Relaxed structures: amorphous Si50K29Mg21 oxide

A learned potential made each cell by melting and quenching, and DFT then relaxed it at 0 K.

A cell of the glass, with its volume free (K12Mg9O57Si21), relaxed in r2SCAN+rVV10:
99
Lattice="11.5054 0 0 0 11.5054 0 0 0 11.5054" pbc="T T T"
Mg 1.758 2.268 0.127
Si 4.467 4.172 0.081
Si 5.26 9.159 0.301
Mg 6.87 11.224 0.478
O 10.559 0.276 0.847
O 0.544 3.534 0.813
Mg 3.109 7.121 0.832
O 9.885 4.97 0.867
O 3.861 5.379 0.913
O 6.779 9.274 0.893
O 1.742 0.601 1.02
O 5.575 3.333 1.011
K 6.654 6.578 1.339
O 4.379 8.631 1.598
Si 0.446 0.031 1.746
O 1.461 7.4 1.77
O 0.485 9.885 1.809
K 4.119 0.817 1.909
O 7.786 4.192 2.059
Si 6.321 3.635 2.426
Si 9.264 4.797 2.377
O 6.836 11.369 2.432
Si 0.907 8.58 2.713
Mg 6.094 9.506 2.768
K 1.38 4.934 2.914
O 9.065 6.329 2.943
K 9.434 10.279 2.866
O 0.094 0.611 3.208
O 5.563 4.824 3.188
O 6.335 2.285 3.279
O 10.941 8.13 3.323
O 10.113 3.926 3.396
Si 7.194 0.944 3.609
Mg 3.709 8.367 3.642
O 6.485 7.881 3.748
O 8.738 1.198 3.834
Mg 10.468 2.048 3.812
O 1.906 8.965 3.903
O 3.605 6.488 3.997
Si 9.905 7.165 4.097
O 3.412 1.301 4.154
O 4.788 9.951 4.207
Si 4.469 5.201 4.33
O 3.447 3.943 4.582
O 8.855 8.257 4.801
O 6.601 0.287 4.976
Si 7.242 8.043 5.139
K 1.762 11.215 5.148
Si 3.438 2.417 5.239
O 10.542 6.215 5.191
Si 5.63 10.567 5.431
Mg 9.77 4.464 5.647
O 10.894 2.75 5.658
O 7.801 4.32 5.669
O 5.252 5.346 5.733
O 6.703 9.387 5.946
O 2.025 2.415 6.109
O 7.234 6.86 6.261
O 4.629 2.241 6.352
Si 6.745 5.268 6.367
K 8.394 1.785 6.578
K 2.374 5.586 6.689
O 4.785 11.104 6.69
Si 0.548 2.516 6.752
K 9.547 7.307 7.423
O 0.259 1.091 7.509
Si 4.989 1.093 7.468
O 9.764 4.661 7.671
O 0.703 3.757 7.813
K 1.498 8.6 7.884
O 6.433 4.959 7.961
O 6.456 1.17 8.065
O 3.806 4.174 8.294
O 0.266 6.359 8.332
Si 11.145 4.884 8.453
O 3.846 1.029 8.63
O 4.512 6.658 8.585
K 6.54 10.08 8.679
Si 4.994 5.099 8.762
O 3.921 9.225 8.785
Si 0.55 0.638 9.088
Mg 2.966 2.702 9.127
O 1.403 10.793 9.154
Si 4.037 7.851 9.591
Mg 3.331 10.898 9.575
O 10.539 0.467 9.706
K 7.498 3.012 9.69
O 1.312 1.869 9.797
O 10.99 4.594 10.072
O 5.402 4.747 10.33
O 2.738 7.526 10.469
O 5.31 7.997 10.669
O 8.248 0.456 10.991
K 0.188 7.113 10.964
Si 9.777 0.908 11.081
O 3.441 3.047 11.06
O 9.784 2.554 11.208
O 4.946 10.65 11.217
Si 10.738 3.859 11.491

A cell of the glass, with its volume free (K12Mg9O57Si21), relaxed in r2SCAN+rVV10:
99
Lattice="11.4937 0 0 0 11.4937 0 0 0 11.4937" pbc="T T T"
O 11.468 4.289 0.101
K 9.93 7.685 0.224
K 2.883 8.37 0.197
O 2.73 1.698 0.305
Mg 0.778 2.148 0.309
O 8.886 4.36 0.916
Si 5.637 10.383 1.088
O 4.832 0.357 1.263
Si 3.245 0.784 1.539
O 1.712 5.734 1.483
O 2.227 10.952 1.588
O 7.232 10.341 1.654
O 4.876 9.214 1.842
K 6.947 2.382 1.985
K 10.43 11.338 2.024
O 0.223 2.017 2.11
O 10.566 6.548 2.464
Mg 9.584 4.865 2.611
O 9.137 8.703 2.694
K 5.758 6.456 2.831
O 1.994 8.621 2.801
O 3.157 1.494 2.946
Si 2.14 5.285 2.975
Si 7.827 9.654 3.041
Si 2.11 10.237 3.045
O 3.685 4.916 3.132
Si 0.167 2.81 3.467
O 1.444 3.894 3.538
Si 9.716 7.366 3.524
Mg 3.425 3.131 3.848
O 10.318 3.599 3.8
O 8.54 6.227 3.918
O 6.869 8.707 3.89
O 0.694 10.552 3.868
O 8.453 10.913 3.931
Mg 4.952 9.37 4.003
O 3.325 10.528 4.028
O 5.913 11.287 4.045
O 1.673 6.39 4.099
O 5.228 2.519 4.185
Si 2.4 7.848 4.21
O 3.956 7.668 4.38
O 7.125 4.228 4.498
Mg 4.231 0.72 4.564
Si 7.267 0.147 4.819
O 0.457 1.821 4.759
O 7.578 1.739 4.95
O 10.416 7.759 4.923
Si 6.408 2.918 5.184
Si 7.895 5.458 5.32
O 1.712 8.717 5.459
Si 0.839 10.119 5.454
O 3.001 2.152 5.632
K 11.43 5.317 5.788
Mg 7.02 8.254 5.839
Si 1.548 1.523 5.908
O 6.724 6.387 5.894
K 4.348 5.493 6.02
O 5.346 9.229 6.101
O 1.556 11.393 6.204
O 10.993 9.84 6.305
K 9.712 2.403 6.424
O 8.952 4.933 6.361
O 7.205 11.068 6.352
O 4.653 0.305 6.533
Si 10.209 8.359 6.476
O 5.91 3.102 6.705
O 8.665 8.603 6.754
Si 5.671 10.607 6.84
O 0.973 2.215 7.25
Mg 4.475 1.974 7.5
O 10.996 7.493 7.571
K 3.369 8.262 7.709
O 0.632 4.649 8.269
O 5.825 10.273 8.43
Si 1.264 3.225 8.491
O 10.088 0.915 8.562
K 7.26 4.85 8.557
O 3.828 5.887 8.582
K 8.49 10.468 8.618
O 2.944 3.24 8.685
K 1.095 11.052 8.936
Mg 11.17 6.187 8.982
O 4.699 0.917 9.354
Si 3.625 4.662 9.534
Si 4.823 10.793 9.642
O 0.627 2.364 9.734
O 3.423 10.041 9.679
Si 10.526 1.646 9.877
O 9.634 5.588 10.095
O 4.892 3.923 10.2
O 9.584 2.937 10.275
Mg 4.025 2.241 10.51
O 2.454 4.735 10.712
O 0.695 6.738 10.67
O 5.78 10.374 10.949
Si 9.816 4.343 11.094
O 10.912 0.764 11.164
Si 1.181 5.437 11.456

A cell of the glass, with its volume free (K12Mg9O57Si21), relaxed in r2SCAN+rVV10:
99
Lattice="11.2198 0 0 0 11.2198 0 0 0 11.2198" pbc="T T T"
Si 8.451 9.977 0.008
O 9.304 0.125 0.112
K 7.269 2.112 0.055
O 3.279 9.178 0.051
O 9.73 6.219 0.222
O 0.551 7.91 0.214
O 9.271 8.717 0.524
O 9.218 3.764 0.643
Mg 3.702 0.966 0.845
O 0.043 1.68 0.896
O 7.17 10.32 0.922
O 5.916 4.648 0.951
Mg 1.394 9.576 0.961
Si 4.365 4.209 1.15
K 1.214 5.601 1.142
Si 6.57 6.18 1.052
O 5.413 7.287 1.308
O 4.338 2.635 1.569
O 2.578 11.148 2.007
O 5.083 11.025 2.064
O 7.675 6.074 2.179
Si 10.727 2.224 2.306
Mg 8.454 4.305 2.369
O 3.674 5.066 2.37
Si 6.605 10.467 2.418
O 9.106 2.142 2.501
O 0.267 9.86 2.65
O 0.19 3.644 2.66
Si 3.731 10.644 2.995
Mg 5.243 7.934 3.132
K 9.397 7.922 3.064
O 7.303 0.451 3.24
O 6.878 3.02 3.298
O 6.706 9.177 3.321
Mg 4.989 2.424 3.471
O 0.072 6.199 3.469
O 3.767 9.158 3.52
O 11.114 1.249 3.607
Si 7.962 1.88 3.657
Si 11.022 4.729 3.942
Si 0.284 10.878 3.85
Si 4.014 5.297 4.052
O 4.052 0.638 4.183
O 9.436 4.324 4.171
O 5.188 6.385 4.218
K 1.602 7.95 4.439
O 4.399 3.819 4.626
O 1.7 11.022 4.647
O 2.748 5.732 4.938
O 10.504 10.318 5.044
O 8.489 1.81 5.159
K 7.108 5.07 5.221
Mg 10.325 2.58 5.3
O 0.492 4.069 5.276
Si 2.866 0.672 5.358
K 7.702 10.405 5.54
Mg 2.447 4.007 5.839
O 2.627 2.095 5.944
Si 10.568 9.649 6.548
O 9.606 8.399 6.591
O 3.277 10.84 6.572
K 4.93 7.528 6.931
O 0.958 9.355 6.907
O 10.575 2.211 7.137
K 10.275 5.488 7.507
O 6.769 9.302 7.57
Si 2.05 10.397 7.562
O 10.084 10.831 7.59
K 8.058 2.374 7.889
O 1.28 0.531 7.995
Si 10.913 0.962 8.031
K 4.413 1.912 8.035
O 7.377 6.47 8.008
O 3.281 4.383 8.195
Mg 8.427 8.193 8.197
O 6.508 0.579 8.79
O 2.785 9.623 8.753
Si 6.544 10.216 8.863
K 1.515 7.259 9.06
O 5.786 4.598 9.17
Si 7.119 5.595 9.321
O 10.015 7.762 9.324
Si 4.165 5.037 9.364
O 4.1 6.637 9.499
O 10.567 1.403 9.558
O 8.42 4.625 9.564
K 1.631 2.881 9.701
O 5.216 9.593 9.712
O 7.868 9.67 9.749
O 11.073 4.602 9.901
Si 3.663 10.15 10.049
O 3.648 0.52 10.23
Si 9.704 4.751 10.697
O 6.903 6.529 10.667
Mg 4.771 7.882 10.816
O 0.711 10.722 10.788
O 3.658 4.397 10.884
Si 10.272 7.668 10.909
Si 10.825 0.588 10.964

A cell of the glass, with its volume free (K12Mg8O56Si21), relaxed in r2SCAN+rVV10:
97
Lattice="11.4863 0 0 0 11.4863 0 0 0 11.4863" pbc="T T T"
Si 0.001 0.524 0.088
O 1.044 1.863 0.177
O 5.152 7.528 0.236
O 10.034 1.032 0.34
O 9.698 4.454 0.415
Si 4.203 6.209 0.478
O 6.69 1.94 0.68
O 3.136 0.038 0.765
O 2.213 8.955 0.763
O 7.945 10.612 0.793
K 10.784 7.269 0.865
O 1.93 4.08 1.17
O 0.543 10.946 1.195
Mg 5.015 0.595 1.318
Mg 8.411 1.238 1.271
Si 2.115 10.427 1.355
Si 1.125 2.759 1.574
Si 9.821 3.947 1.9
O 4.1 5.986 2.055
O 11.19 3.087 2.239
K 6.119 3.973 2.212
Si 7.389 10.418 2.409
O 5.8 10.693 2.393
O 8.637 2.986 2.455
O 4.594 1.991 2.595
O 1.894 1.871 2.689
K 4.421 8.546 2.658
Mg 2.596 5.053 2.79
O 9.951 5.279 2.919
O 8.169 0.263 3.031
O 1.042 6.145 3.046
O 2.39 10.367 3.016
O 7.807 9.07 3.14
Si 3.302 2.196 3.479
K 10.281 9.863 3.74
Si 11.208 5.79 3.807
Mg 8.567 1.874 4.034
O 3.182 3.668 4.128
Si 2.227 11.149 4.413
O 3.227 0.945 4.621
O 0.671 0.03 4.824
O 10.596 7.048 4.769
K 7.602 7.335 4.96
O 11.417 4.864 5.202
K 5.876 11.473 5.298
O 9.805 1.913 5.532
O 7.271 2.241 5.611
O 2.362 10.11 5.707
K 0.773 2.491 5.947
Si 10.712 6.068 6.089
K 5.056 3.737 6.151
O 11.178 9.366 6.24
Si 0.738 10.51 6.198
O 9.164 5.706 6.476
Si 8.584 2.029 6.556
O 5.432 6.636 6.628
K 2.757 7.856 7.2
O 0.057 6.387 7.429
O 0.847 0.003 7.499
O 8.49 0.663 7.468
O 8.82 3.301 7.619
Si 8.703 4.896 7.82
Si 5.799 6.17 8.083
O 7.196 5.295 8.154
O 6.106 11.14 8.164
Si 7.567 0.066 8.672
O 4.653 5.111 8.667
K 10.326 8.85 8.702
O 9.714 5.419 8.99
Si 11.372 5.78 9.011
O 1.41 9.374 9.028
Si 1.388 10.962 8.977
O 2.798 0.209 9.248
O 0.672 4.413 9.237
O 6.062 7.282 9.248
Mg 4.591 10.838 9.401
O 8.394 10.403 9.509
O 3.986 8.897 9.671
O 7.569 1.258 9.794
O 5.966 3.166 9.784
K 10.117 2.728 9.878
O 0.257 0.045 10.044
Si 4.694 4.135 9.987
O 0.348 6.93 10.009
O 3.322 3.341 10.218
Si 5.327 8.295 10.293
Mg 2.086 8.152 10.457
Si 6.304 1.809 10.622
O 6.287 9.549 10.632
O 4.991 0.86 10.666
Mg 1.885 4.641 10.74
Mg 3.014 1.421 10.762
Si 7.928 9.655 10.925
K 7.813 5.93 10.97
O 2.893 6.324 11.029
O 8.734 8.316 11.075
O 5.122 4.982 11.328

A cell of the glass, with its volume free (K12Mg9O57Si21), relaxed in r2SCAN+rVV10:
99
Lattice="11.5688 0 0 0 11.5688 0 0 0 11.5688" pbc="T T T"
O 1.516 5.703 0.005
O 3.375 10.306 0.109
Si 2.208 11.433 0.184
O 6.231 7.022 0.294
O 8.297 11.028 0.607
Mg 4.45 1.775 0.724
O 0.795 10.753 0.676
O 1.272 8.163 0.921
O 5.839 0.369 0.993
O 2.695 1.031 1.141
O 4.5 5.334 1.291
O 8.488 7.915 1.288
K 1.605 3.572 1.448
Mg 4.808 10.35 1.546
K 10.758 6.577 1.567
Si 6.942 7.72 1.588
Si 0.729 9.488 1.721
Mg 8.915 9.699 1.949
O 6.124 9.017 2.051
O 10.811 9.37 2.245
O 4.108 2.892 2.283
K 7.549 1.626 2.583
Si 4.533 4.376 2.575
O 11.176 4.28 2.729
O 6.776 6.728 2.912
O 1.795 9.797 2.925
O 6.057 4.245 3.182
O 8.646 4.864 3.161
O 4.341 10.255 3.439
O 3.434 5.128 3.553
Si 7.17 5.338 3.6
Si 10.06 4.258 3.811
O 8.113 9.773 3.806
K 2.884 0.999 3.933
O 3.407 7.862 3.863
Si 3.024 9.474 3.963
Mg 6.075 9.346 4.112
O 9.645 2.778 4.355
Si 3.313 6.415 4.554
O 8.886 0.463 4.797
K 9.142 7.62 4.893
K 11.491 10.716 4.917
O 10.326 5.168 5.15
O 7.119 5.524 5.214
Si 8.172 10.589 5.218
O 1.892 6.255 5.322
O 11.567 8.217 5.307
O 2.641 10.018 5.398
O 6.591 10.956 5.498
Si 9.029 1.887 5.554
O 4.497 6.102 5.602
K 2.511 3.709 5.694
O 6.291 8.014 5.711
O 0.941 1.578 5.753
O 4.352 1.702 5.993
O 7.594 2.456 6.036
Si 6.019 6.483 6.069
Mg 6.164 1.125 6.181
Si 0.873 7.249 6.151
O 8.91 9.896 6.438
O 10.02 1.743 6.827
Si 10.59 5.027 6.764
Si 0.041 2.143 6.905
O 0.068 3.788 7.004
Mg 7.506 4.125 7.234
O 11.503 6.323 7.164
O 1.77 8.084 7.267
Mg 2.567 9.991 7.271
O 6.214 5.754 7.508
Si 4.071 1.769 7.58
O 9.238 4.934 7.583
K 6.504 9.625 7.879
O 3.002 0.569 8.003
K 10.68 8.924 8.027
O 3.679 3.235 8.061
O 5.549 1.202 8.182
O 0.954 10.658 8.2
O 0.542 1.73 8.433
O 3.164 6.128 8.368
Mg 4.661 4.902 8.517
Si 2.669 7.601 8.575
O 3.724 8.877 8.634
Si 1.531 0.461 8.742
O 6.921 3.294 8.908
K 1.548 4.295 9.338
Si 6.192 2.014 9.556
O 1.66 7.786 9.878
K 7.683 5.644 9.953
O 1.742 0.549 10.336
O 7.241 0.913 10.257
O 5.103 5.378 10.278
Mg 4.385 9.23 10.453
K 10.205 0.412 10.617
O 5.003 2.298 10.567
O 6.123 10.064 10.698
Si 1.986 7.19 11.383
O 3.681 7.418 11.427
Si 6.881 11.314 11.419
Si 4.844 6.212 11.563

A cell of the glass, with its volume free (K12Mg9O57Si21), relaxed in r2SCAN+rVV10:
99
Lattice="11.4121 0 0 0 11.4121 0 0 0 11.4121" pbc="T T T"
O 5.384 2.412 0.253
O 0.395 0.369 0.441
O 2.33 2.154 0.42
O 8.955 9.785 0.571
O 6.45 10.658 0.573
O 8.77 1.448 0.749
O 2.637 7.008 0.655
Mg 10.018 11.369 0.694
O 7.591 5.566 0.83
Si 6.358 6.69 0.807
O 10.062 6.655 0.904
O 7.021 8.113 1.244
Si 7.485 9.676 1.268
Mg 5.849 0.878 1.371
Si 1.37 1.174 1.422
K 0.976 9.042 1.585
K 0.422 4.958 1.874
O 5.229 6.31 1.872
K 3.573 3.824 2.094
O 2.266 0.026 2.197
Si 8.651 1.738 2.336
Mg 3.622 7.407 2.282
O 0.726 2.085 2.565
O 9.254 3.214 2.624
O 3.664 9.278 2.736
O 7.128 1.58 2.794
O 4.772 0.313 2.869
O 9.651 0.483 2.885
K 6.487 4.244 2.9
O 7.743 10.005 2.885
Si 3.476 10.811 3.108
K 8.988 7.025 3.568
O 10.268 9.445 3.677
Si 9.099 10.493 3.7
O 2.606 6.853 3.83
Mg 11.31 1.236 4.138
Si 9.701 3.796 4.15
O 10.657 5.047 4.088
Mg 5.817 1.162 4.282
O 4.82 2.787 4.373
K 5.79 8.926 4.44
O 8.223 4.291 4.717
O 3.132 10.935 4.766
O 2.96 4.542 4.909
O 10.198 2.522 4.979
O 2.412 2.07 5.114
O 8.671 11.114 5.131
Si 2.888 6.156 5.232
Si 3.637 3.149 5.346
O 0.72 0.197 5.619
Si 2.265 0.551 5.707
O 7.258 2.038 5.728
K 0.513 8.892 5.686
O 6.118 11.204 5.699
O 4.397 6.581 5.809
O 7.013 7.044 5.771
Si 7.471 3.669 6.021
Si 7.544 0.387 6.119
O 6.062 4.519 6.059
K 0.596 3.83 6.155
Si 5.88 6.123 6.365
O 1.833 6.394 6.423
O 3.794 3.137 6.998
O 2.862 0.712 7.283
O 8.278 3.855 7.367
O 8.06 0.35 7.622
K 3.871 8.55 7.598
K 8.833 6.529 7.708
Mg 0.727 6.245 7.97
O 5.817 6.301 8.031
Si 3.411 2.027 8.114
O 11.134 7.89 8.08
Mg 8.38 2.145 8.187
O 11.117 4.704 8.476
O 1.878 9.362 8.702
K 0.502 0.192 9.048
O 4.659 1.733 9.108
O 2.233 2.586 9.135
Si 0.684 8.483 9.255
O 9.87 2.397 9.385
K 6.373 10.863 9.371
Si 5.212 5.865 9.466
O 3.678 6.409 9.487
O 7.098 2.319 9.68
Si 10.595 3.815 9.669
O 5.276 4.269 9.721
O 1.245 6.885 9.814
Si 5.596 2.708 10.104
O 8.646 7.001 10.208
O 11.315 9.17 10.484
Si 1.913 3.178 10.639
O 9.43 4.489 10.711
Si 2.526 6.306 10.657
O 5.874 6.721 10.669
O 0.332 3.433 10.765
Mg 8.515 2.746 10.857
O 2.53 4.652 10.936
Mg 9.786 8.283 11.102
Si 8.966 5.954 11.37
